Relaxed structures from a DFT study of Se on C's site at the coherent twin boundary on (111) in C (Fd-3m)

They can include metastable forms and reference structures, such as a clean host or a free molecule. Learned potentials proposed many of the starting structures, and made any amorphous part.

A guest at one site (C431Se), relaxed in r2SCAN:
432
Lattice="7.5515 -4.3599 0 0 8.7197 0 0 0 37.0507" pbc="T T T"
C 6.292 -2.18 1.504
C 0.001 0.001 1.502
C 2.516 0 1.507
C 5.032 0.001 1.502
C 7.55 0 1.504
C 1.258 2.179 1.507
C 3.774 2.179 1.507
C 6.292 2.18 1.504
C 2.516 4.357 1.502
C 5.034 4.36 1.504
C 1.258 6.539 1.504
C 3.775 6.539 1.504
C 5.034 -2.907 2.017
C 1.258 -0.726 2.019
C 3.774 -0.726 2.018
C 6.288 -0.725 2.013
C 0 1.453 2.019
C 2.516 1.453 2.024
C 5.032 1.453 2.018
C 7.551 1.453 2.017
C 1.258 3.632 2.018
C 3.774 3.632 2.018
C 6.296 3.635 2.013
C 2.516 5.808 2.013
C 6.285 -0.723 3.549
C 6.299 3.637 3.549
C 2.516 5.804 3.549
C 5.034 -2.907 3.557
C 7.55 -2.904 3.56
C 3.773 -0.729 3.56
C 2.516 1.453 3.572
C 5.034 1.455 3.56
C 7.551 1.453 3.557
C 1.255 3.632 3.56
C 3.777 3.632 3.56
C 1.26 7.991 3.56
C 6.295 -3.63 4.07
C 5.029 -1.453 4.07
C 7.536 -1.445 4.06
C 1.258 0.727 4.085
C 3.775 0.726 4.085
C 6.289 0.73 4.07
C 2.516 2.906 4.085
C 5.049 2.915 4.06
C 1.256 5.082 4.07
C 3.776 5.082 4.07
C 2.516 7.249 4.06
C 0.003 7.267 4.07
C 6.294 -3.626 5.613
C 5.026 -1.456 5.613
C 7.512 -1.431 5.585
C 1.251 0.722 5.64
C 3.782 0.722 5.64
C 6.29 0.734 5.612
C 2.516 2.914 5.64
C 5.072 2.928 5.585
C 1.252 5.08 5.613
C 3.781 5.08 5.612
C 2.516 7.221 5.585
C 0.007 7.264 5.613
C 6.274 -2.172 6.123
C 2.517 -0.072 6.119
C 5.036 -0.002 6.135
C 7.535 0.012 6.123
C 1.196 2.215 6.119
C 3.836 2.215 6.119
C 6.31 2.188 6.123
C 2.516 4.362 6.135
C 5.05 4.371 6.123
C 7.549 4.358 6.135
C 1.256 6.52 6.123
C 3.777 6.519 6.123
C 2.517 -0.347 7.648
C 0.958 2.354 7.648
C 4.073 2.352 7.648
C 6.239 -2.17 7.676
C 0.002 0.001 7.674
C 5.031 0.001 7.674
C 7.515 0.041 7.676
C 6.345 2.19 7.676
C 2.516 4.357 7.674
C 5.069 4.4 7.676
C 1.24 6.488 7.676
C 3.793 6.488 7.676
Se 2.516 1.452 7.934
C 7.467 -2.875 8.201
C 3.79 -0.816 8.201
C 6.272 -0.715 8.194
C 5.117 1.484 8.201
C 7.55 1.453 8.192
C 6.312 3.644 8.194
C 1.189 3.69 8.201
C 3.844 3.69 8.201
C 2.516 5.79 8.194
C 5.034 5.812 8.192
C 1.243 7.905 8.201
C 7.535 -2.9 9.767
C 3.777 -0.744 9.767
C 6.288 -0.725 9.765
C 5.049 1.46 9.767
C 7.551 1.453 9.766
C 1.244 3.643 9.767
C 3.788 3.643 9.767
C 6.296 3.635 9.765
C 2.516 5.808 9.765
C 5.033 5.813 9.766
C 1.256 7.976 9.767
C 2.516 1.453 9.861
C 6.286 -2.177 10.289
C 2.516 -0.015 10.293
C 5.034 -0.001 10.278
C 7.545 0.003 10.289
C 1.245 2.187 10.293
C 3.788 2.187 10.293
C 6.298 2.183 10.289
C 2.516 4.36 10.278
C 5.039 4.363 10.289
C 7.55 4.359 10.278
C 1.258 6.532 10.289
C 3.775 6.532 10.289
C 6.289 -2.178 11.828
C 0 0 11.823
C 2.516 -0.01 11.832
C 5.032 0 11.823
C 7.547 0.001 11.828
C 1.249 2.184 11.832
C 3.783 2.184 11.832
C 6.295 2.182 11.828
C 2.516 4.358 11.823
C 5.037 4.361 11.828
C 1.258 6.536 11.828
C 3.774 6.536 11.828
C 6.293 -3.632 12.34
C 5.032 -1.453 12.34
C 7.546 -1.451 12.345
C 1.256 0.725 12.34
C 3.776 0.725 12.34
C 6.291 0.727 12.34
C 2.516 2.908 12.34
C 5.038 2.909 12.345
C 1.257 5.085 12.34
C 3.775 5.085 12.34
C 0.001 7.266 12.34
C 2.516 7.261 12.345
C 6.293 -3.633 13.881
C 5.033 -1.453 13.881
C 7.549 -1.453 13.883
C 1.257 0.726 13.881
C 3.775 0.726 13.881
C 6.291 0.727 13.881
C 2.516 2.906 13.881
C 5.035 2.907 13.883
C 1.258 5.085 13.881
C 3.775 5.085 13.881
C 0 7.267 13.881
C 2.516 7.264 13.883
C 7.55 -2.907 14.395
C 3.775 -0.727 14.395
C 6.291 -0.726 14.396
C 2.516 1.453 14.393
C 5.034 1.453 14.395
C 7.551 1.453 14.394
C 1.257 3.633 14.395
C 3.775 3.633 14.395
C 6.293 3.633 14.396
C 2.516 5.811 14.396
C 5.033 5.813 14.394
C 1.258 7.992 14.395
C 7.551 -2.907 15.935
C 3.775 -0.727 15.935
C 6.291 -0.727 15.936
C 2.516 1.453 15.935
C 5.033 1.453 15.935
C 7.551 1.453 15.935
C 1.258 3.633 15.935
C 3.775 3.633 15.935
C 6.293 3.633 15.936
C 2.516 5.812 15.936
C 5.033 5.813 15.935
C 1.258 7.993 15.935
C 6.292 -2.18 16.449
C -0.001 0 16.449
C 2.516 0 16.448
C 5.033 0 16.449
C 7.55 0 16.449
C 1.258 2.179 16.448
C 3.775 2.179 16.448
C 6.292 2.18 16.449
C 2.516 4.359 16.449
C 5.034 4.359 16.449
C 1.258 6.539 16.449
C 3.775 6.539 16.449
C 7.551 -4.36 17.989
C 6.292 -2.18 17.989
C 2.516 0 17.989
C 5.033 0 17.989
C 7.551 0 17.989
C 1.258 2.179 17.989
C 3.775 2.179 17.989
C 6.292 2.179 17.989
C 2.516 4.359 17.989
C 5.033 4.359 17.989
C 1.258 6.539 17.989
C 3.775 6.539 17.989
C 5.033 -1.454 18.502
C 7.551 -1.454 18.502
C 1.258 0.726 18.502
C 3.775 0.726 18.502
C 6.292 0.726 18.502
C 2.516 2.906 18.502
C 5.033 2.906 18.502
C 7.551 2.906 18.502
C 1.258 5.086 18.502
C 3.775 5.086 18.502
C 6.292 5.086 18.502
C 2.516 7.266 18.502
C 5.033 -1.454 20.043
C 7.551 -1.454 20.043
C 1.258 0.726 20.043
C 3.775 0.726 20.043
C 6.292 0.726 20.043
C 2.516 2.906 20.043
C 5.033 2.906 20.043
C 7.551 2.906 20.043
C 1.258 5.086 20.043
C 3.775 5.086 20.043
C 6.292 5.086 20.043
C 2.516 7.266 20.043
C 7.551 -2.907 20.556
C 3.775 -0.727 20.556
C 6.292 -0.727 20.556
C 2.516 1.453 20.556
C 5.033 1.453 20.556
C 7.551 1.453 20.556
C 1.258 3.633 20.556
C 3.775 3.633 20.556
C 6.292 3.633 20.556
C 2.516 5.813 20.556
C 5.033 5.813 20.556
C 1.258 7.993 20.556
C 7.551 -2.907 22.096
C 3.775 -0.727 22.096
C 6.292 -0.727 22.096
C 2.516 1.453 22.096
C 5.033 1.453 22.096
C 7.551 1.453 22.096
C 1.258 3.633 22.096
C 3.775 3.633 22.096
C 6.292 3.633 22.096
C 2.516 5.813 22.096
C 5.033 5.813 22.096
C 1.258 7.993 22.096
C 6.292 -2.18 22.61
C 2.516 0 22.61
C 5.033 0 22.61
C 7.551 0 22.61
C 1.258 2.18 22.61
C 3.775 2.18 22.61
C 6.292 2.18 22.61
C 2.516 4.359 22.61
C 5.033 4.359 22.61
C 7.551 4.359 22.61
C 1.258 6.539 22.61
C 3.775 6.539 22.61
C 6.292 -2.18 24.15
C 2.516 0 24.15
C 5.033 0 24.15
C 7.551 0 24.15
C 1.258 2.18 24.15
C 3.775 2.18 24.15
C 6.292 2.18 24.15
C 2.516 4.359 24.15
C 5.033 4.359 24.15
C 7.551 4.359 24.15
C 1.258 6.539 24.15
C 3.775 6.539 24.15
C 5.033 -1.454 24.664
C 7.551 -1.454 24.664
C 1.258 0.726 24.664
C 3.775 0.726 24.664
C 6.292 0.726 24.664
C 2.516 2.906 24.664
C 5.033 2.906 24.664
C 7.551 2.906 24.664
C 1.258 5.086 24.664
C 3.775 5.086 24.664
C 6.292 5.086 24.664
C 2.516 7.266 24.664
C 5.033 -1.454 26.203
C 7.551 -1.454 26.203
C 1.258 0.726 26.203
C 3.775 0.726 26.203
C 6.292 0.726 26.203
C 2.516 2.906 26.203
C 5.033 2.906 26.203
C 7.551 2.906 26.203
C 1.258 5.086 26.203
C 3.775 5.086 26.203
C 6.292 5.086 26.203
C 2.516 7.266 26.203
C 7.551 -2.907 26.72
C 3.775 -0.727 26.72
C 6.292 -0.727 26.72
C 2.516 1.453 26.72
C 5.033 1.453 26.72
C 7.551 1.453 26.72
C 1.258 3.633 26.72
C 3.775 3.633 26.72
C 6.292 3.633 26.72
C 2.516 5.813 26.72
C 5.033 5.813 26.72
C 1.258 7.993 26.72
C 7.551 -2.907 28.284
C 3.775 -0.727 28.284
C 6.292 -0.727 28.284
C 2.516 1.453 28.284
C 5.033 1.453 28.284
C 7.551 1.453 28.284
C 1.258 3.633 28.284
C 3.775 3.633 28.284
C 6.292 3.633 28.284
C 2.516 5.813 28.284
C 5.033 5.813 28.284
C 1.258 7.993 28.284
C 5.033 -1.454 28.801
C 7.551 -1.454 28.801
C 1.258 0.726 28.801
C 3.775 0.726 28.801
C 6.292 0.726 28.801
C 2.516 2.906 28.801
C 5.033 2.906 28.801
C 7.551 2.906 28.801
C 1.258 5.086 28.801
C 3.775 5.086 28.801
C 6.292 5.086 28.801
C 2.516 7.266 28.801
C 5.033 -1.454 30.34
C 7.551 -1.454 30.34
C 1.258 0.726 30.34
C 3.775 0.726 30.34
C 6.292 0.726 30.34
C 2.516 2.906 30.34
C 5.033 2.906 30.34
C 7.551 2.906 30.34
C 1.258 5.086 30.34
C 3.775 5.086 30.34
C 6.292 5.086 30.34
C 2.516 7.266 30.34
C 6.292 -2.18 30.853
C 2.516 0 30.853
C 5.033 0 30.853
C 7.551 0 30.853
C 1.258 2.18 30.853
C 3.775 2.18 30.853
C 6.292 2.18 30.853
C 2.516 4.359 30.853
C 5.033 4.359 30.853
C 7.551 4.359 30.853
C 1.258 6.539 30.853
C 3.775 6.539 30.853
C 6.292 -2.18 32.394
C 2.516 0 32.394
C 5.033 0 32.394
C 7.551 0 32.394
C 1.258 2.18 32.394
C 3.775 2.18 32.394
C 6.292 2.18 32.394
C 2.516 4.359 32.394
C 5.033 4.359 32.394
C 7.551 4.359 32.394
C 1.258 6.539 32.394
C 3.775 6.539 32.394
C 7.551 -2.907 32.907
C 1.258 -0.727 32.907
C 3.775 -0.727 32.907
C 6.292 -0.727 32.907
C 2.516 1.453 32.907
C 5.033 1.453 32.907
C 7.551 1.453 32.907
C 1.258 3.633 32.907
C 3.775 3.633 32.907
C 6.292 3.633 32.907
C 2.516 5.813 32.907
C 5.033 5.813 32.907
C 1.258 -0.727 34.447
C 3.775 -0.727 34.447
C 6.292 -0.727 34.447
C -0.001 1.453 34.447
C 2.516 1.453 34.447
C 5.033 1.453 34.447
C 7.551 1.453 34.447
C 1.258 3.633 34.447
C 3.775 3.633 34.447
C 6.292 3.633 34.447
C 2.516 5.813 34.447
C 5.033 5.813 34.447
C 6.292 -3.634 34.961
C 2.516 -1.453 34.961
C 5.033 -1.454 34.961
C 1.258 0.726 34.961
C 3.775 0.726 34.961
C 6.292 0.726 34.961
C -0.001 2.906 34.961
C 2.516 2.906 34.961
C 5.033 2.906 34.961
C 7.551 2.906 34.961
C 1.258 5.086 34.961
C 3.775 5.086 34.961
C 6.292 -3.634 36.501
C 2.516 -1.453 36.502
C 5.033 -1.454 36.501
C 1.258 0.727 36.501
C 3.774 0.727 36.501
C 6.292 0.726 36.501
C -0.001 2.906 36.502
C 2.516 2.906 36.501
C 5.033 2.906 36.502
C 1.258 5.086 36.501
C 3.775 5.086 36.501
C -0.001 7.266 36.501
C 3.775 -2.18 37.014
C 6.292 -2.18 37.014
C 0 0 37.013
C 2.516 0 37.016
C 5.032 0 37.013
C 1.258 2.179 37.016
C 3.774 2.179 37.015
C 6.292 2.179 37.014
C -0.001 4.359 37.014
C 2.516 4.358 37.013
C 5.033 4.359 37.014
C 1.258 6.54 37.014

A guest at one site (C431Se), relaxed in r2SCAN:
432
Lattice="7.5515 -4.3599 0 0 8.7197 0 0 0 37.0507" pbc="T T T"
C 7.54 -4.353 1.492
C 3.761 -2.171 1.488
C 6.28 -2.171 1.489
C 2.508 0.007 1.491
C 5.023 0.006 1.494
C 7.541 0.005 1.491
C 1.249 2.188 1.491
C 3.767 2.187 1.491
C 6.281 2.184 1.491
C 2.506 4.366 1.494
C 5.02 4.367 1.489
C 1.248 6.545 1.491
C 5.015 -2.895 1.995
C 7.54 -2.897 2.001
C 1.249 -0.721 2.004
C 3.764 -0.719 2.007
C 6.282 -0.72 2.006
C 2.51 1.462 2.002
C 5.023 1.459 2.008
C 7.541 1.455 2.002
C 1.248 3.64 2.008
C 3.764 3.639 2.006
C 6.279 3.639 2.001
C 2.505 5.82 2.007
C 5.009 -2.892 3.526
C 7.537 -2.893 3.536
C 1.252 -0.723 3.542
C 6.281 -0.719 3.549
C 2.513 1.463 3.538
C 7.541 1.453 3.538
C 3.763 3.639 3.549
C 6.273 3.639 3.536
C 3.764 -0.719 3.551
C 5.023 1.458 3.551
C 1.249 3.641 3.551
C 2.505 5.819 3.551
C 6.253 -3.61 4.022
C 1.26 0.742 4.038
C 7.539 2.898 4.038
C 2.509 -1.448 4.068
C 5.021 -1.444 4.06
C 7.541 -1.443 4.063
C 3.765 0.732 4.067
C 6.284 0.733 4.063
C 2.507 2.912 4.063
C 5.02 2.911 4.063
C 1.249 5.094 4.067
C 3.761 5.093 4.06
C 6.246 -3.606 5.543
C 2.514 -1.451 5.617
C 5.026 -1.443 5.607
C 7.543 -1.439 5.609
C 1.257 0.742 5.565
C 3.764 0.728 5.617
C 6.286 0.733 5.609
C 2.508 2.909 5.609
C 5.018 2.907 5.609
C 7.537 2.9 5.565
C 1.252 5.096 5.617
C 3.763 5.089 5.607
C 7.494 -4.326 5.893
C 3.779 -2.182 6.132
C 6.282 -2.159 6.116
C 2.51 -0.011 6.141
C 5.033 0.007 6.128
C 7.548 0.014 6.132
C 1.247 2.19 6.124
C 3.762 2.176 6.132
C 6.278 2.185 6.124
C 2.511 4.358 6.128
C 5.011 4.359 6.116
C 1.264 6.552 6.141
C 3.803 -2.196 7.679
C 6.273 -2.124 7.678
Se 0.068 -0.039 7.685
C 2.606 -0.039 7.712
C 5.067 0.005 7.675
C 1.269 2.221 7.686
C 3.768 2.165 7.682
C 6.263 2.151 7.686
C 2.529 4.329 7.675
C 4.976 4.349 7.678
C 0.009 4.375 7.682
C 1.337 6.482 7.712
C 5.039 -2.909 8.202
C 3.852 -0.73 8.202
C 6.297 -0.688 8.196
C 2.518 1.437 8.216
C 5.024 1.429 8.198
C 3.744 3.611 8.196
C 1.275 3.655 8.198
C 2.558 5.749 8.202
C 0.015 5.821 8.216
C 7.524 -2.699 8.254
C 6.1 3.553 8.254
C 1.76 -1.016 8.435
C 5.043 -2.911 9.775
C 7.545 -2.869 9.799
C 1.418 -0.819 9.783
C 3.82 -0.728 9.779
C 6.303 -0.714 9.776
C 2.523 1.443 9.781
C 5.039 1.443 9.776
C 1.27 3.635 9.776
C 3.77 3.619 9.776
C 6.258 3.62 9.799
C 0.012 5.813 9.781
C 2.54 5.776 9.779
C 7.533 -4.349 10.268
C 3.792 -2.189 10.29
C 6.292 -2.166 10.302
C 2.567 -0.008 10.324
C 5.058 -0.001 10.301
C 1.269 2.182 10.301
C 3.782 2.171 10.293
C 6.296 2.17 10.301
C 2.53 4.34 10.301
C 0.011 4.359 10.293
C 5.022 4.353 10.302
C 1.291 6.5 10.324
C 3.787 -2.186 11.835
C 6.297 -2.179 11.839
C 0.005 -0.003 11.814
C 2.54 -0.002 11.846
C 5.049 -0.002 11.841
C 1.269 2.177 11.837
C 3.785 2.173 11.837
C 6.301 2.173 11.837
C 2.527 4.348 11.841
C 0.011 4.355 11.837
C 5.036 4.356 11.839
C 1.272 6.521 11.846
C 6.3 -3.637 12.345
C 1.269 0.721 12.34
C 0.008 2.903 12.35
C 5.042 2.902 12.35
C 0.01 7.261 12.34
C 2.53 -1.461 12.353
C 5.043 -1.456 12.352
C 3.791 0.723 12.359
C 6.304 0.722 12.353
C 2.527 2.9 12.353
C 1.269 5.075 12.359
C 3.783 5.081 12.352
C 6.3 -3.637 13.887
C 2.527 -1.459 13.89
C 5.042 -1.457 13.891
C 1.265 0.721 13.884
C 3.787 0.724 13.893
C 6.303 0.723 13.891
C 0.008 2.902 13.889
C 2.525 2.9 13.891
C 5.042 2.902 13.889
C 1.267 5.078 13.893
C 3.783 5.082 13.891
C 0.008 7.264 13.884
C 5.042 -2.911 14.402
C 1.266 -0.731 14.399
C 3.784 -0.731 14.404
C 6.301 -0.731 14.403
C 0.007 1.449 14.4
C 2.525 1.448 14.402
C 5.044 1.45 14.405
C 1.266 3.627 14.405
C 3.783 3.629 14.403
C 6.301 3.63 14.4
C 0.008 5.809 14.402
C 2.525 5.808 14.404
C 5.041 -2.91 15.941
C 1.265 -0.73 15.94
C 3.782 -0.73 15.942
C 6.3 -0.73 15.942
C 0.006 1.449 15.94
C 2.523 1.449 15.941
C 5.042 1.45 15.943
C 1.265 3.628 15.943
C 3.782 3.629 15.942
C 6.3 3.63 15.94
C 0.007 5.81 15.941
C 2.524 5.809 15.942
C 3.782 -2.183 16.455
C 6.299 -2.184 16.454
C 0.006 -0.003 16.453
C 2.523 -0.004 16.454
C 5.041 -0.003 16.455
C 1.264 2.176 16.455
C 3.782 2.176 16.454
C 6.3 2.177 16.455
C 0.006 4.357 16.454
C 2.523 4.356 16.455
C 5.041 4.356 16.454
C 1.265 6.537 16.454
C 3.781 -2.183 17.994
C 6.298 -2.183 17.993
C 0.005 -0.003 17.993
C 2.522 -0.003 17.993
C 5.039 -0.003 17.994
C 1.263 2.177 17.994
C 3.781 2.177 17.993
C 6.298 2.178 17.994
C 0.005 4.357 17.993
C 2.522 4.357 17.994
C 5.039 4.357 17.993
C 1.263 6.537 17.993
C 6.298 -3.636 18.506
C 2.522 -1.456 18.506
C 5.039 -1.456 18.506
C 1.263 0.724 18.506
C 3.78 0.724 18.506
C 6.298 0.724 18.506
C 0.005 2.904 18.506
C 2.522 2.904 18.506
C 5.039 2.904 18.506
C 1.263 5.084 18.506
C 3.78 5.084 18.506
C 0.005 7.264 18.506
C 6.296 -3.635 20.045
C 2.52 -1.455 20.045
C 5.038 -1.455 20.045
C 1.262 0.725 20.045
C 3.779 0.725 20.045
C 6.296 0.725 20.045
C 0.003 2.905 20.045
C 2.52 2.905 20.045
C 5.038 2.905 20.045
C 1.262 5.085 20.045
C 3.779 5.085 20.045
C 0.003 7.265 20.045
C 5.037 -2.908 20.558
C 1.262 -0.728 20.558
C 3.779 -0.728 20.558
C 6.296 -0.728 20.558
C 0.003 1.452 20.558
C 2.52 1.452 20.558
C 5.037 1.452 20.558
C 1.262 3.632 20.558
C 3.779 3.632 20.558
C 6.296 3.632 20.558
C 0.003 5.812 20.558
C 2.52 5.812 20.558
C 5.036 -2.907 22.097
C 1.26 -0.728 22.097
C 3.777 -0.728 22.097
C 6.295 -0.727 22.097
C 0.002 1.452 22.097
C 2.519 1.452 22.097
C 5.036 1.452 22.097
C 1.26 3.632 22.097
C 3.777 3.632 22.097
C 6.295 3.632 22.097
C 0.002 5.812 22.097
C 2.519 5.812 22.097
C 3.777 -2.181 22.61
C 6.294 -2.181 22.61
C 0.001 -0.001 22.61
C 2.519 -0.001 22.61
C 5.036 -0.001 22.61
C 1.26 2.179 22.61
C 3.777 2.179 22.61
C 6.294 2.179 22.61
C 0.001 4.359 22.61
C 2.519 4.359 22.61
C 5.036 4.359 22.61
C 1.26 6.539 22.61
C 3.776 -2.18 24.149
C 6.293 -2.18 24.149
C 0 0 24.149
C 2.517 0 24.149
C 5.034 0 24.149
C 1.259 2.18 24.149
C 3.776 2.18 24.149
C 6.293 2.18 24.149
C 0 4.36 24.149
C 2.517 4.36 24.149
C 5.034 4.36 24.149
C 1.259 6.54 24.149
C 6.293 -3.633 24.662
C 2.517 -1.453 24.662
C 5.034 -1.453 24.662
C 1.258 0.727 24.662
C 3.775 0.727 24.662
C 6.293 0.727 24.662
C 0 2.907 24.662
C 2.517 2.907 24.662
C 5.034 2.907 24.662
C 1.258 5.087 24.662
C 3.775 5.087 24.662
C 0 7.267 24.662
C 6.291 -3.632 26.2
C 2.516 -1.452 26.2
C 5.033 -1.452 26.2
C 7.55 -1.452 26.2
C 1.257 0.728 26.2
C 3.774 0.728 26.2
C 6.291 0.728 26.2
C 2.516 2.908 26.2
C 5.033 2.908 26.2
C 7.55 2.908 26.2
C 1.257 5.087 26.2
C 3.774 5.087 26.2
C 5.032 -2.905 26.716
C 7.55 -2.905 26.716
C 1.257 -0.725 26.716
C 3.774 -0.725 26.716
C 6.291 -0.725 26.716
C 2.515 1.455 26.716
C 5.032 1.455 26.716
C 7.55 1.455 26.716
C 1.257 3.634 26.716
C 3.774 3.634 26.716
C 6.291 3.634 26.716
C 2.515 5.814 26.716
C 5.031 -2.905 28.28
C 7.548 -2.905 28.28
C 1.255 -0.725 28.28
C 3.772 -0.725 28.28
C 6.29 -0.725 28.28
C 2.514 1.455 28.28
C 5.031 1.455 28.28
C 7.548 1.455 28.28
C 1.255 3.635 28.28
C 3.772 3.635 28.28
C 6.29 3.635 28.28
C 2.514 5.815 28.28
C 6.289 -3.631 28.796
C 2.513 -1.451 28.796
C 5.031 -1.451 28.796
C 7.548 -1.451 28.796
C 1.255 0.729 28.796
C 3.772 0.729 28.796
C 6.289 0.729 28.796
C 2.513 2.909 28.796
C 5.031 2.909 28.796
C 7.548 2.909 28.796
C 1.255 5.089 28.796
C 3.772 5.089 28.796
C 6.288 -3.63 30.334
C 2.512 -1.45 30.334
C 5.029 -1.45 30.334
C 7.547 -1.45 30.334
C 1.254 0.73 30.334
C 3.771 0.73 30.334
C 6.288 0.73 30.334
C 2.512 2.91 30.334
C 5.029 2.91 30.334
C 7.547 2.91 30.334
C 1.254 5.089 30.334
C 3.771 5.089 30.334
C 7.546 -4.357 30.847
C 3.77 -2.177 30.847
C 6.288 -2.177 30.847
C 2.512 0.003 30.847
C 5.029 0.003 30.847
C 7.546 0.003 30.847
C 1.253 2.183 30.847
C 3.77 2.183 30.847
C 6.288 2.183 30.847
C 2.512 4.363 30.847
C 5.029 4.363 30.847
C 1.253 6.543 30.847
C 7.545 -4.356 32.386
C 3.769 -2.176 32.386
C 6.286 -2.176 32.386
C 2.511 0.004 32.386
C 5.028 0.004 32.386
C 7.545 0.004 32.386
C 1.252 2.184 32.386
C 3.769 2.184 32.386
C 6.286 2.184 32.386
C 2.511 4.364 32.386
C 5.028 4.364 32.386
C 1.252 6.544 32.386
C 5.027 -2.902 32.899
C 7.545 -2.903 32.899
C 1.251 -0.722 32.899
C 3.769 -0.722 32.899
C 6.286 -0.723 32.899
C 2.51 1.457 32.899
C 5.027 1.457 32.899
C 7.545 1.457 32.899
C 1.252 3.637 32.899
C 3.769 3.637 32.899
C 6.286 3.637 32.899
C 2.51 5.817 32.899
C 5.026 -2.902 34.438
C 7.543 -2.902 34.438
C 1.25 -0.722 34.438
C 3.767 -0.722 34.437
C 6.285 -0.722 34.438
C 2.509 1.458 34.438
C 5.026 1.458 34.438
C 7.543 1.458 34.438
C 1.251 3.638 34.438
C 3.768 3.638 34.438
C 6.285 3.638 34.438
C 2.509 5.818 34.437
C 2.508 -1.448 34.95
C 6.284 -3.628 34.951
C 5.026 -1.448 34.95
C 7.543 -1.448 34.95
C 1.25 0.732 34.951
C 3.767 0.732 34.951
C 6.284 0.731 34.951
C 2.509 2.912 34.951
C 5.026 2.912 34.95
C 7.543 2.912 34.951
C 1.25 5.091 34.951
C 3.767 5.092 34.95
C 6.283 -3.627 36.49
C 2.507 -1.447 36.488
C 5.024 -1.447 36.489
C 7.542 -1.448 36.489
C 1.249 0.733 36.49
C 3.767 0.732 36.49
C 6.283 0.732 36.49
C 2.508 2.913 36.49
C 5.025 2.912 36.489
C 7.542 2.912 36.49
C 1.249 5.092 36.49
C 3.765 5.093 36.489
C 7.542 -4.354 37.003
C 3.763 -2.173 37.001
C 6.282 -2.173 37.002
C 2.508 0.006 37.003
C 5.024 0.006 37.004
C 7.542 0.005 37.002
C 1.249 2.187 37.003
C 3.767 2.186 37.002
C 6.283 2.185 37.003
C 2.507 4.366 37.004
C 5.023 4.366 37.002
C 1.249 6.545 37.003
